Relaxed structures from a DFT study of Be on In's site at the In core of the 30° Shockley partial in InP (F-43m)

They can include metastable forms and reference structures, such as a clean host or a free molecule. Learned potentials proposed many of the starting structures, and made any amorphous part.

The defect in the dipole's cell (BeIn287P288), relaxed in r2SCAN:
576
Lattice="22.3452 -20.4671 0.9988 21.172 20.4671 -0.9253 0 0 16.707" pbc="T T T"
P 13.005 9.796 -0.405
P 27.515 9.779 -0.253
In 29.915 10.631 -0.345
In 15.428 10.652 -0.285
P 15.452 13.221 -0.274
In 17.971 3.84 -0.151
P 17.895 6.393 -0.227
P 25.145 6.375 -0.19
In 20.314 7.231 -0.189
In 27.548 7.227 -0.245
P 20.284 9.788 -0.209
In 22.697 10.632 -0.201
P 22.698 13.189 -0.166
In 25.104 14.038 -0.199
In 17.882 14.055 -0.185
P 22.814 2.969 -0.102
In 25.217 3.821 -0.122
P 17.949 16.616 -0.101
P 25.128 16.593 -0.118
In 20.376 17.478 -0.069
In 15.863 0.444 0.038
In 22.958 0.416 0.028
P 13.524 -0.479 0.142
In 28.001 -2.977 0.244
In 13.551 -3.034 0.294
P 30.528 -7.224 0.395
P 32.978 -3.738 0.381
In 11.178 -6.567 0.483
In 32.945 -6.321 0.488
P 11.228 -4.052 0.495
P 8.741 -7.293 0.618
In 6.347 -3.007 0.738
In 35.412 -2.921 0.841
P 6.387 -0.443 0.87
In 4.053 0.47 0.986
P 42.902 -0.427 1.073
In 40.494 0.431 1.116
P 35.596 -0.385 1.242
P 4.404 3.004 1.241
In 6.858 3.834 1.304
P 6.92 6.391 1.419
In 35.915 3.89 1.508
P 9.972 -0.636 1.636
P 35.968 6.439 1.554
In 9.359 7.207 1.616
P 11.893 2.923 1.719
P 33.513 3.122 1.687
In 31.155 7.266 1.694
P 31.138 9.814 1.726
In 11.793 10.674 1.665
In 14.304 3.828 1.846
P 14.244 6.386 1.764
P 28.766 6.386 1.834
In 16.667 7.237 1.849
P 16.649 9.798 1.813
In 26.312 10.63 1.843
In 28.827 3.83 1.906
P 21.527 6.381 1.907
In 23.938 7.226 1.9
P 23.904 9.783 1.885
In 19.071 10.64 1.876
P 19.086 13.2 1.906
P 26.305 13.185 1.876
In 21.502 14.05 1.929
P 31.256 -0.456 2.014
P 19.189 2.98 1.959
P 26.433 2.97 1.968
In 21.6 3.825 1.977
P 21.559 16.609 2.015
In 23.972 17.472 1.995
P 24.194 -0.438 2.118
In 12.245 0.412 2.144
In 19.359 0.43 2.138
In 26.595 0.418 2.086
In 21.924 -16.619 2.239
P 16.958 -0.424 2.187
P 19.512 -17.481 2.28
P 21.999 -14.061 2.329
In 24.418 -13.21 2.338
In 21.997 -6.388 2.339
P 21.933 -3.833 2.264
In 17.106 -2.977 2.299
In 24.346 -2.99 2.273
In 33.501 0.656 2.322
In 17.198 -13.187 2.394
P 24.442 -10.651 2.37
P 17.202 -10.635 2.423
In 19.611 -9.789 2.373
In 26.864 -9.808 2.416
P 19.586 -7.234 2.356
P 26.855 -7.247 2.386
In 14.755 -6.402 2.446
P 14.713 -3.847 2.407
P 29.233 -3.84 2.364
In 31.651 -2.956 2.404
In 29.276 -6.398 2.463
In 9.963 -3.101 2.478
P 31.725 -10.682 2.561
In 12.376 -9.818 2.564
P 12.359 -7.269 2.607
P 34.16 -7.215 2.602
In 7.535 -6.44 2.715
In 36.594 -6.396 2.817
P 7.559 -3.888 2.776
In 7.817 0.429 2.805
P 36.657 -3.834 2.904
In 39.103 -3.005 3.003
P 2.954 -0.434 3.089
In 0.562 0.438 3.133
P 39.357 -0.454 3.218
In 36.974 0.388 3.304
P 8.131 2.929 3.377
P 37.095 2.967 3.557
In 10.591 3.725 3.747
P 10.582 6.311 3.727
In 34.777 7.277 3.658
In 32.381 3.986 3.809
P 32.351 6.512 3.797
In 12.999 7.214 3.834
P 13.004 9.789 3.772
In 29.931 10.65 3.827
In 27.559 7.239 3.925
P 27.528 9.793 3.921
In 15.429 10.637 3.897
P 15.455 13.201 3.915
P 15.53 2.974 3.973
P 30.041 2.97 3.982
In 17.955 3.824 4.03
P 17.887 6.384 3.951
P 25.157 6.38 3.985
In 20.306 7.229 3.989
P 20.283 9.789 3.968
In 22.698 10.639 3.975
P 22.709 13.2 4.01
In 17.88 14.042 4.002
In 25.121 14.055 3.978
In 30.132 0.395 4.15
P 22.824 2.973 4.073
In 25.225 3.824 4.05
P 17.944 16.601 4.096
P 25.183 16.617 4.058
In 20.365 17.465 4.117
P 27.746 -0.451 4.221
P 20.599 -0.432 4.215
In 15.668 0.428 4.238
In 22.995 0.422 4.202
P 23.122 -17.473 4.323
In 25.546 -16.612 4.334
In 20.726 -2.984 4.348
In 18.315 -16.62 4.381
P 25.625 -14.055 4.43
In 20.799 -13.204 4.424
P 23.208 -7.24 4.435
In 18.382 -6.389 4.448
P 18.324 -3.835 4.381
P 25.565 -3.845 4.382
In 27.983 -2.997 4.424
P 13.227 -0.433 4.368
P 18.389 -14.06 4.466
In 28.052 -13.21 4.499
P 20.813 -10.645 4.46
P 28.089 -10.646 4.516
In 16.005 -9.792 4.523
In 23.228 -9.798 4.455
P 15.979 -7.243 4.517
In 25.627 -6.402 4.463
P 32.988 -3.728 4.549
In 13.479 -2.983 4.474
P 13.605 -10.65 4.619
In 30.517 -9.799 4.629
P 30.532 -7.223 4.569
In 11.116 -6.356 4.669
In 32.95 -6.316 4.662
P 11.061 -3.766 4.688
P 8.737 -7.264 4.794
In 6.431 -3.001 4.907
In 35.455 -2.974 5.003
P 6.72 -0.44 4.998
In 4.272 0.428 5.133
In 33.598 0.657 5.128
P 42.886 -0.443 5.278
In 40.507 0.435 5.341
P 35.845 -0.468 5.445
P 4.436 2.983 5.408
In 6.879 3.815 5.461
P 6.929 6.379 5.583
In 35.958 3.91 5.659
P 35.984 6.453 5.733
In 9.362 7.205 5.785
In 11.792 10.671 5.839
P 11.841 2.887 5.925
P 33.576 3.105 5.871
P 14.23 6.363 5.946
In 31.142 7.3 5.901
P 31.133 9.84 5.914
In 14.273 3.797 6.035
In 28.821 3.835 6.046
P 28.763 6.392 6.011
In 16.655 7.224 6.028
P 16.645 9.788 5.998
In 26.311 10.625 6.017
P 19.195 2.98 6.131
P 26.43 2.972 6.148
P 21.529 6.38 6.081
In 23.939 7.224 6.071
P 23.904 9.78 6.059
In 19.068 10.633 6.055
P 19.088 13.194 6.09
P 26.299 13.178 6.057
In 21.504 14.049 6.105
P 31.492 -0.372 6.24
In 21.605 3.825 6.15
P 21.564 16.609 6.193
In 23.977 17.481 6.158
P 16.979 -0.431 6.285
P 24.175 -0.44 6.321
In 19.376 0.43 6.277
In 26.566 0.42 6.3
In 21.925 -16.611 6.419
P 19.513 -17.475 6.458
P 22.001 -14.054 6.507
In 24.416 -13.197 6.516
P 24.445 -10.639 6.546
P 19.585 -7.231 6.542
In 21.997 -6.388 6.521
P 14.714 -3.852 6.534
P 21.931 -3.833 6.452
P 29.26 -3.816 6.533
In 17.107 -2.983 6.456
In 24.344 -2.992 6.457
In 17.215 -13.179 6.567
P 17.207 -10.628 6.608
In 19.616 -9.785 6.554
In 26.869 -9.797 6.596
P 26.866 -7.235 6.562
In 14.761 -6.406 6.603
In 29.289 -6.382 6.635
In 31.677 -2.909 6.571
In 12.101 0.402 6.563
P 31.725 -10.685 6.736
In 12.378 -9.817 6.698
P 12.362 -7.271 6.697
P 34.159 -7.219 6.777
In 7.531 -6.458 6.906
In 9.927 -3.099 6.916
In 36.596 -6.415 7.005
P 7.529 -3.91 6.997
P 36.657 -3.855 7.098
In 39.096 -3.003 7.195
P 2.983 -0.423 7.193
In 7.675 0.447 7.229
In 0.585 0.438 7.284
P 39.352 -0.451 7.441
In 36.991 0.462 7.514
P 8.087 2.966 7.578
P 9.928 -0.628 7.743
P 37.118 3.01 7.733
In 34.773 7.3 7.828
In 10.56 3.745 7.941
In 32.366 3.936 7.942
P 10.573 6.326 7.907
P 13.003 9.794 7.949
P 32.364 6.474 7.971
In 12.995 7.218 8.011
In 29.916 10.63 8.023
P 15.558 2.978 8.145
P 17.894 6.393 8.127
In 27.55 7.227 8.104
P 20.283 9.788 8.145
P 27.516 9.779 8.1
In 15.429 10.642 8.081
P 15.455 13.209 8.11
P 30.017 3.006 8.154
In 17.969 3.84 8.201
In 25.219 3.822 8.229
P 25.147 6.376 8.165
In 20.313 7.232 8.163
In 22.697 10.632 8.15
P 22.698 13.188 8.188
In 17.883 14.048 8.182
In 25.104 14.038 8.154
P 25.128 16.592 8.237
In 30.194 0.46 8.276
P 22.817 2.97 8.253
P 17.95 16.61 8.283
In 20.378 17.474 8.299
P 20.557 -0.425 8.403
P 27.817 -0.437 8.387
In 15.861 0.444 8.39
In 22.965 0.418 8.398
P 23.129 -17.473 8.497
In 25.556 -16.614 8.497
In 20.71 -2.978 8.528
P 13.523 -0.479 8.494
In 18.35 -16.607 8.568
P 18.399 -14.051 8.646
P 25.628 -14.056 8.598
In 20.808 -13.197 8.605
P 20.822 -10.64 8.638
In 23.236 -9.792 8.635
P 23.219 -7.234 8.613
In 18.369 -6.382 8.628
In 25.637 -6.392 8.639
P 18.303 -3.826 8.561
P 25.584 -3.834 8.558
In 13.55 -3.033 8.647
In 28.004 -2.99 8.595
In 28.058 -13.222 8.667
P 28.089 -10.655 8.691
In 15.992 -9.784 8.7
P 15.96 -7.23 8.698
P 30.525 -7.228 8.745
P 32.966 -3.748 8.723
P 13.579 -10.617 8.796
In 30.515 -9.805 8.806
In 11.179 -6.566 8.838
In 32.944 -6.337 8.839
P 11.227 -4.051 8.848
P 8.742 -7.294 8.978
In 6.347 -3.007 9.091
In 35.415 -3.006 9.174
P 6.387 -0.444 9.227
In 4.053 0.47 9.347
P 42.921 -0.432 9.466
In 40.523 0.432 9.547
P 35.724 -0.451 9.557
P 4.403 3.005 9.597
In 6.858 3.834 9.658
In 35.986 3.921 9.839
P 6.919 6.392 9.774
P 35.977 6.458 9.9
P 9.972 -0.636 9.989
In 33.554 0.669 9.965
In 9.359 7.207 9.971
In 11.793 10.672 10.019
P 11.892 2.924 10.072
P 33.565 3.154 10.056
P 14.244 6.386 10.118
In 31.16 7.259 10.087
P 31.141 9.808 10.098
In 14.303 3.828 10.199
In 28.813 3.847 10.242
P 28.764 6.398 10.192
In 16.667 7.234 10.206
P 16.651 9.795 10.177
P 23.904 9.784 10.237
In 19.072 10.637 10.233
In 26.311 10.631 10.195
P 26.305 13.185 10.229
P 19.186 2.98 10.311
P 26.431 2.971 10.324
In 21.597 3.827 10.328
P 21.525 6.381 10.259
In 23.934 7.228 10.25
P 19.09 13.196 10.269
In 21.505 14.047 10.286
P 31.379 -0.426 10.445
P 21.563 16.605 10.378
In 23.976 17.47 10.352
P 16.953 -0.424 10.54
P 24.218 -0.432 10.487
In 12.244 0.413 10.497
In 19.354 0.43 10.492
In 26.625 0.422 10.479
P 19.524 -17.477 10.65
In 21.937 -16.615 10.601
P 21.941 -3.828 10.62
In 24.355 -2.985 10.633
P 22.004 -14.057 10.688
In 17.215 -13.178 10.743
In 24.422 -13.205 10.694
P 24.446 -10.645 10.725
In 19.617 -9.784 10.727
P 19.59 -7.229 10.711
P 26.863 -7.237 10.74
In 22.003 -6.384 10.694
P 29.25 -3.821 10.717
In 17.105 -2.977 10.653
P 17.207 -10.628 10.776
In 26.868 -9.8 10.771
In 14.755 -6.403 10.801
In 29.285 -6.388 10.815
P 14.712 -3.847 10.762
In 9.963 -3.101 10.832
In 31.681 -2.979 10.774
P 31.725 -10.682 10.917
In 12.377 -9.819 10.92
P 12.359 -7.27 10.963
P 34.157 -7.216 10.958
In 7.535 -6.438 11.07
P 7.56 -3.887 11.13
In 36.583 -6.38 11.19
In 7.82 0.43 11.158
P 36.619 -3.807 11.297
In 39.072 -2.996 11.367
P 2.961 -0.436 11.454
In 0.573 0.439 11.514
P 39.238 -0.433 11.601
In 36.856 0.474 11.745
P 8.133 2.93 11.73
P 37.096 3.02 11.926
In 34.777 7.261 12.018
In 10.592 3.726 12.1
P 10.584 6.312 12.081
P 13.005 9.792 12.127
In 32.37 3.878 12.228
P 32.374 6.421 12.163
In 13 7.216 12.188
In 29.928 10.654 12.187
P 15.528 2.974 12.326
P 30.003 2.997 12.338
P 17.887 6.38 12.306
P 25.15 6.384 12.337
In 20.306 7.227 12.343
In 27.55 7.245 12.281
P 20.286 9.786 12.322
P 27.525 9.797 12.275
In 15.427 10.647 12.254
In 22.7 10.636 12.329
P 15.451 13.215 12.278
In 25.124 14.053 12.332
P 22.818 2.973 12.423
In 17.954 3.822 12.384
In 25.216 3.83 12.402
P 22.714 13.196 12.364
In 17.877 14.052 12.356
P 25.189 16.615 12.412
P 17.932 16.613 12.451
In 20.357 17.467 12.471
P 20.593 -0.434 12.566
P 27.855 -0.428 12.587
In 15.663 0.428 12.591
In 22.987 0.422 12.553
In 30.25 0.466 12.592
P 23.126 -17.472 12.688
In 18.336 -16.606 12.749
In 25.55 -16.61 12.693
P 18.323 -3.839 12.734
P 25.589 -3.829 12.738
In 20.725 -2.986 12.702
P 13.224 -0.434 12.722
P 25.626 -14.052 12.786
P 18.389 -14.05 12.825
In 20.801 -13.197 12.782
P 20.816 -10.639 12.815
In 23.233 -9.79 12.81
P 23.218 -7.231 12.79
In 18.379 -6.393 12.802
In 25.639 -6.388 12.819
In 13.478 -2.984 12.828
In 28.011 -2.981 12.79
In 28.052 -13.208 12.854
P 28.087 -10.644 12.871
In 16.001 -9.801 12.878
P 15.977 -7.25 12.871
P 30.524 -7.223 12.925
P 32.962 -3.752 12.917
P 13.6 -10.665 12.973
In 30.514 -9.798 12.985
In 11.116 -6.358 13.024
In 32.942 -6.333 13.023
P 11.06 -3.768 13.042
P 8.736 -7.261 13.15
In 6.434 -2.999 13.261
In 35.369 -2.867 13.363
P 6.73 -0.439 13.352
In 4.285 0.429 13.489
P 42.841 -0.437 13.632
P 35.38 -0.293 13.723
In 40.449 0.434 13.704
P 4.442 2.984 13.763
In 6.883 3.818 13.815
P 6.932 6.382 13.936
In 35.891 3.868 14.038
P 35.953 6.416 14.095
In 9.364 7.208 14.139
Be 33.536 0.716 14.196
P 33.562 2.853 14.228
In 31.153 7.275 14.248
In 11.795 10.675 14.195
P 11.843 2.888 14.279
P 14.231 6.364 14.299
P 16.647 9.788 14.348
P 31.136 9.819 14.26
In 14.274 3.797 14.389
In 28.794 3.853 14.424
P 21.527 6.379 14.435
P 28.758 6.404 14.362
In 16.656 7.224 14.381
In 23.936 7.225 14.427
P 23.902 9.78 14.414
In 19.069 10.634 14.406
In 26.309 10.625 14.373
P 19.091 13.195 14.437
P 26.299 13.178 14.412
P 19.193 2.979 14.484
P 26.413 2.97 14.494
In 21.603 3.825 14.504
In 21.507 14.048 14.456
P 21.568 16.608 14.539
In 23.98 17.48 14.508
P 16.974 -0.434 14.637
P 31.678 -0.285 14.618
In 19.369 0.429 14.627
In 26.571 0.417 14.633
P 24.177 -0.441 14.658
P 19.508 -17.478 14.825
In 21.921 -16.609 14.779
P 21.933 -3.836 14.804
In 17.104 -2.986 14.809
In 24.346 -2.992 14.809
P 21.999 -14.051 14.864
In 17.189 -13.203 14.928
In 24.416 -13.192 14.871
P 24.45 -10.632 14.901
In 19.605 -9.795 14.908
P 19.582 -7.239 14.895
P 26.88 -7.218 14.918
In 21.995 -6.392 14.874
P 14.712 -3.857 14.887
P 29.295 -3.779 14.898
In 31.717 -2.853 14.948
In 12.104 0.403 14.919
P 17.195 -10.648 14.963
In 26.874 -9.784 14.951
P 12.361 -7.278 15.05
In 14.759 -6.41 14.957
In 29.306 -6.353 14.995
P 31.728 -10.681 15.089
In 12.376 -9.825 15.054
P 34.158 -7.214 15.135
In 7.529 -6.453 15.26
In 36.579 -6.357 15.346
In 9.928 -3.099 15.271
P 7.53 -3.906 15.351
P 36.614 -3.783 15.434
In 39.065 -2.978 15.537
P 2.983 -0.423 15.538
In 0.584 0.438 15.618
In 7.68 0.448 15.583
P 39.184 -0.416 15.756
In 36.764 0.466 15.829
P 8.09 2.967 15.932
P 9.931 -0.628 16.097
P 37.077 3.005 16.102
In 34.757 7.284 16.194
In 10.562 3.746 16.295
In 32.374 3.861 16.272
P 10.575 6.327 16.26
P 32.363 6.418 16.302
In 12.997 7.22 16.365
P 15.559 2.977 16.499
P 29.998 3.003 16.499
In 30.2 0.459 16.585
P 20.551 -0.428 16.75
P 27.809 -0.431 16.709
P 23.132 -17.474 16.849
In 25.557 -16.613 16.849
In 18.311 -16.615 16.921
P 18.3 -3.83 16.912
P 25.583 -3.834 16.91
In 20.707 -2.981 16.878
P 18.384 -14.058 17.002
P 25.629 -14.055 16.95
In 20.795 -13.203 16.959
In 28.059 -13.22 17.019
P 28.09 -10.653 17.044
P 20.816 -10.645 16.991
In 23.231 -9.795 16.987
P 23.217 -7.237 16.965
In 18.365 -6.387 16.98
In 25.636 -6.392 16.992
In 15.985 -9.793 17.055
P 15.957 -7.238 17.051
P 13.574 -10.63 17.151
In 30.516 -9.8 17.158
